Relaxed surfaces of N5Zr4Cs (P63/mmc)

Miller indices refer to the conventional cell with roughly a = 3.3 Å, c = 29.9 Å. A slab's termination, or an adsorbate's site, needn't be the most stable one. Unless it was free, the lattice is the bulk crystal's, which may come from another functional.

A (0001) slab (4 Cs, 20 N and 16 Zr atoms), relaxed in r2SCAN+rVV10 with the first 30 atoms held:
40
Lattice="3.2959 0 0 0 5.7087 0 0 0 46.2387" pbc="T T F"
N 0 1.903 13.045
N 1.648 4.757 13.045
Zr 1.648 0.951 14.387
Zr 0 3.806 14.387
N 0 0 15.655
N 1.648 2.854 15.655
Zr 0 1.903 16.923
Zr 1.648 4.757 16.923
N 1.648 0.951 18.264
N 0 3.806 18.264
Zr 0 0 19.696
Zr 1.648 2.854 19.696
N 0 1.903 20.659
N 1.648 4.757 20.659
Cs 1.648 0.951 23.119
Cs 0 3.806 23.119
N 0 1.903 25.58
N 1.648 4.757 25.58
Zr 0 0 26.543
Zr 1.648 2.854 26.543
N 1.648 0.951 27.974
N 0 3.806 27.974
Zr 0 1.903 29.316
Zr 1.648 4.757 29.316
N 0 0 30.584
N 1.648 2.854 30.584
Zr 1.648 0.951 31.852
Zr 0 3.806 31.852
N 0 1.903 33.194
N 1.648 4.757 33.194
Cs 1.648 4.859 8.336
N 0 3.832 10.635
N 1.648 0.929 10.684
Zr 1.648 2.844 11.534
Zr 0 0.013 11.622
Zr 1.648 2.868 34.617
Zr 0 5.698 34.705
N 1.648 0.978 35.604
N 0 3.783 35.554
Cs 0 2.005 37.903

A (10-13) slab (8 Cs, 40 N and 32 Zr atoms), relaxed in r2SCAN+rVV10 with the first 49 atoms held:
80
Lattice="3.2959 0 0 1.648 31.0623 0 0 0 32.1977" pbc="T T F"
N 3.296 17.063 12.575
Zr 3.296 10.509 12.675
N 1.648 8.957 13.22
Zr 1.648 15.875 13.224
N 1.648 29.899 13.287
N 3.296 27.128 13.482
Zr 3.296 7.319 13.74
N 3.296 14.237 13.744
N 1.648 24.357 13.677
N 3.296 21.793 13.932
Zr 1.648 12.685 14.289
N 1.648 6.131 14.389
Cs 3.296 3.503 14.626
Zr 3.296 31.012 14.596
Zr 1.648 28.085 14.746
N 3.296 11.203 14.854
Zr 3.296 25.385 14.962
Cs 3.296 18.903 15.083
Zr 1.648 22.457 15.112
N 1.648 16.276 15.319
Zr 1.648 9.722 15.419
N 3.296 0.614 15.776
N 3.296 8.17 15.964
Zr 3.296 15.088 15.968
N 3.296 29.112 16.031
N 1.648 26.341 16.226
N 3.296 23.57 16.421
Zr 1.648 6.532 16.484
N 1.648 13.45 16.488
N 1.648 21.006 16.676
Zr 3.296 11.898 17.033
N 3.296 5.344 17.133
Zr 1.648 30.225 17.34
Cs 1.648 2.717 17.369
Zr 3.296 27.298 17.49
N 1.648 10.417 17.598
Zr 1.648 24.598 17.706
Cs 1.648 18.117 17.827
Zr 3.296 21.67 17.856
N 3.296 15.489 18.063
Zr 3.296 8.935 18.163
N 3.296 30.889 18.52
N 1.648 7.383 18.708
Zr 1.648 14.301 18.712
N 1.648 28.325 18.775
N 3.296 25.554 18.97
Zr 3.296 5.745 19.228
N 3.296 12.663 19.232
Zr 1.648 11.111 19.777
Cs 3.296 19.613 7.96
N 3.296 22.444 8.442
N 1.648 25.568 8.76
Zr 1.648 23.337 9.132
Zr 3.296 26.416 9.566
N 1.648 17.538 9.762
Zr 3.296 16.582 10.495
N 1.648 27.851 10.936
N 1.648 14.826 11.166
N 1.648 22.597 11.177
N 3.296 25.198 11.23
Zr 3.296 13.475 11.723
Cs 1.648 19.777 11.819
N 1.648 11.919 12.061
Zr 3.296 28.778 12.112
Zr 3.296 23.167 12.256
Zr 1.648 26.032 12.298
N 1.648 4.579 19.887
Zr 1.648 26.69 20.153
Zr 3.296 29.544 20.16
Cs 3.296 1.937 20.444
N 3.296 9.694 20.388
Zr 1.648 8.128 20.739
N 3.296 6.787 21.3
N 3.296 27.513 21.278
N 1.648 30.175 21.275
Zr 1.648 4.98 21.97
N 3.296 3.956 22.583
Zr 1.648 28.748 22.861
Cs 1.648 1.153 23.844
N 3.296 29.311 23.829

A (10-12) slab (8 Cs, 40 N and 32 Zr atoms), relaxed in r2SCAN+rVV10 with the first 31 atoms held:
80
Lattice="3.2959 0 0 0 30.3995 0 0 0 27.5942" pbc="T T F"
Zr 1.648 28.261 11.866
N 0 4.201 12.109
Zr 1.648 10.159 12.279
Zr 0 15.552 12.342
Zr 0 25.359 12.279
N 1.648 1.67 12.594
Cs 1.648 21.817 12.571
N 0 9.034 13.033
N 1.648 14.128 13.038
N 0 19.222 13.044
N 0 29.328 13.038
Cs 1.648 6.439 13.506
N 1.648 26.586 13.483
Zr 0 12.704 13.735
Zr 0 2.897 13.797
Zr 1.648 18.097 13.797
N 0 24.055 13.968
Zr 1.648 30.394 14.211
N 1.648 11.207 14.417
N 0 16.512 14.463
Zr 0 27.725 14.669
N 1.648 3.665 14.913
Zr 0 9.623 15.083
Zr 1.648 15.016 15.145
Zr 1.648 24.823 15.083
N 0 1.134 15.397
Cs 0 21.281 15.375
N 1.648 8.498 15.837
N 0 13.592 15.842
N 1.648 18.686 15.847
N 1.648 28.792 15.842
Zr 0 3.67 8.341
N 0 26.594 8.39
Zr 1.648 0.932 8.703
Cs 0 22.152 9.037
N 1.648 4.579 9.142
N 1.648 12.13 9.116
Zr 0 28.573 9.122
N 0 17.415 9.222
Zr 0 10.853 9.604
Zr 1.648 26.076 9.552
Zr 1.648 16.343 9.671
N 0 2.156 9.822
Cs 0 7.079 10.182
N 1.648 9.584 10.27
N 1.648 29.825 10.275
N 0 14.689 10.38
N 1.648 20.025 10.357
Zr 1.648 13.256 10.743
Zr 0 18.908 10.837
N 0 27.164 10.939
Zr 1.648 3.406 11.058
N 1.648 24.614 11.093
Zr 0 0.556 11.35
N 0 11.793 11.591
N 1.648 16.929 11.715
N 0 26.112 16.204
Zr 1.648 12.147 16.453
Zr 0 17.553 16.512
N 1.648 23.495 16.687
Zr 1.648 2.508 16.769
Cs 0 5.854 16.84
N 0 10.8 16.991
Zr 0 30.089 17.245
N 1.648 15.969 17.256
N 0 3.273 17.742
Zr 1.648 27.3 17.729
Zr 0 24.572 17.782
N 1.648 0.661 17.938
Zr 1.648 9.311 17.875
Zr 0 14.373 17.929
N 0 28.329 18.34
N 1.648 13.011 18.602
N 0 18.07 18.704
Cs 1.648 20.59 18.7
N 1.648 25.477 18.696
Zr 0 11.493 19.125
N 0 9.384 19.156
Zr 1.648 16.902 19.159
Cs 1.648 2.351 20.134

A (10-12) slab (8 Cs, 40 N and 32 Zr atoms), relaxed in r2SCAN+rVV10 with the first 31 atoms held:
80
Lattice="3.2959 0 0 0 30.3995 0 0 0 27.4238" pbc="T T F"
Zr 1.648 27.189 11.695
N 0 3.129 11.939
Zr 1.648 9.087 12.109
Zr 0 24.287 12.109
Zr 0 14.48 12.171
N 1.648 0.598 12.423
Cs 1.648 20.745 12.401
N 0 7.962 12.863
N 1.648 13.056 12.868
N 0 18.15 12.873
N 0 28.255 12.868
Cs 1.648 5.367 13.335
N 1.648 25.514 13.312
Zr 0 1.825 13.627
Zr 0 11.632 13.564
Zr 1.648 17.025 13.627
N 0 22.983 13.797
Zr 1.648 29.322 14.04
N 1.648 10.135 14.247
N 0 15.44 14.292
Zr 0 26.653 14.499
N 1.648 2.593 14.742
Zr 0 8.551 14.913
Zr 1.648 23.751 14.913
Zr 1.648 13.944 14.975
N 0 0.062 15.227
Cs 0 20.209 15.204
N 1.648 7.426 15.666
N 0 12.52 15.671
N 1.648 17.614 15.677
N 1.648 27.719 15.671
N 0 25.664 8.202
Zr 1.648 1.312 8.325
N 1.648 11.022 8.938
Cs 0 21.068 8.874
N 1.648 3.097 8.973
Zr 0 27.613 8.958
N 0 16.337 9.051
Zr 0 9.72 9.434
Zr 1.648 25.078 9.356
Cs 0 5.719 9.481
Zr 1.648 15.263 9.5
N 0 0.894 9.611
N 1.648 8.47 10.093
N 1.648 28.745 10.108
N 0 13.611 10.214
N 1.648 18.95 10.189
Zr 1.648 12.156 10.545
Zr 0 17.83 10.67
N 0 26.129 10.727
Zr 1.648 2.393 10.937
N 1.648 23.586 10.895
Zr 0 29.844 11.179
N 0 10.714 11.408
N 1.648 15.855 11.541
N 0 24.992 16.101
Zr 1.648 11.083 16.267
Zr 1.648 1.277 16.354
Zr 0 16.487 16.36
N 1.648 22.396 16.513
Cs 0 4.785 16.681
Zr 0 28.781 16.94
N 0 9.688 16.998
N 1.648 14.932 17.074
N 0 1.974 17.568
Zr 0 23.416 17.611
Zr 1.648 26.108 17.575
Zr 1.648 7.995 17.733
Zr 0 13.37 17.689
N 1.648 30.022 17.985
N 0 27.211 18.171
N 1.648 11.936 18.409
N 0 17.014 18.536
N 0 7.114 18.597
Cs 1.648 19.503 18.559
N 1.648 24.337 18.555
Zr 0 10.587 18.904
Zr 0 0.653 18.981
Zr 1.648 15.839 19.006
Cs 1.648 6.46 20.903

A (10-11) slab (8 Cs, 40 N and 32 Zr atoms), relaxed in r2SCAN+rVV10 with the first 31 atoms held:
80
Lattice="3.2959 0 0 1.648 29.9948 0 0 0 27.5203" pbc="T T F"
Zr 3.296 15.943 11.626
N 1.648 27.035 11.73
N 3.296 19.662 11.981
Zr 3.296 0.9 12.099
Zr 1.648 10.567 12.068
N 3.296 24.56 12.449
N 3.296 4.62 12.455
N 1.648 14.59 12.452
Zr 1.648 18.612 12.837
Zr 3.296 28.28 12.805
N 3.296 9.518 12.923
N 1.648 2.145 13.174
Zr 3.296 13.237 13.279
Zr 1.648 25.429 13.488
Cs 1.648 6.978 13.636
N 3.296 17.097 13.648
N 1.648 29.452 13.873
N 1.648 11.811 14.098
Cs 3.296 21.93 14.11
Zr 3.296 3.479 14.257
Zr 1.648 15.671 14.467
N 3.296 26.763 14.572
N 1.648 19.391 14.823
Zr 1.648 0.628 14.941
Zr 3.296 10.296 14.909
N 1.648 4.348 15.296
N 3.296 14.318 15.293
N 1.648 24.289 15.291
Zr 1.648 28.008 15.646
Zr 3.296 18.341 15.678
N 1.648 9.246 15.764
Cs 3.296 22.644 7.767
N 1.648 29.949 8.59
N 1.648 12.265 8.744
Zr 3.296 3.711 8.81
Zr 1.648 16.341 8.987
Zr 1.648 0.894 9.223
N 1.648 20.06 9.171
N 3.296 27.176 9.194
Zr 3.296 11.038 9.342
N 1.648 4.691 9.514
N 1.648 24.444 9.635
N 3.296 15.006 9.662
Zr 1.648 28.147 9.771
Zr 3.296 19.133 9.874
N 1.648 9.813 10.115
Cs 3.296 7.337 10.269
Zr 1.648 13.506 10.299
N 3.296 2.39 10.42
Zr 3.296 25.398 10.392
N 1.648 17.259 10.792
N 3.296 12.113 11.23
Cs 1.648 22.198 11.17
N 3.296 29.748 11.17
Zr 1.648 3.738 11.51
N 3.296 1.788 15.863
Zr 1.648 12.94 15.988
Zr 3.296 25.185 16.247
N 1.648 16.782 16.499
Cs 3.296 6.698 16.576
N 3.296 29.198 16.6
N 3.296 11.619 16.884
N 1.648 26.573 17.342
Zr 1.648 3.477 17.356
Zr 3.296 15.378 17.431
Cs 1.648 21.585 17.5
N 3.296 19.081 17.629
Zr 3.296 0.687 17.747
Zr 1.648 9.761 17.861
N 1.648 13.885 18.02
N 3.296 4.402 18.116
N 3.296 24.225 18.282
Zr 3.296 27.898 18.344
Zr 1.648 17.852 18.4
N 1.648 1.593 18.455
N 3.296 8.822 18.565
Zr 3.296 12.548 18.671
N 3.296 16.623 18.986
Zr 1.648 25.216 18.965
Cs 1.648 6.335 19.959
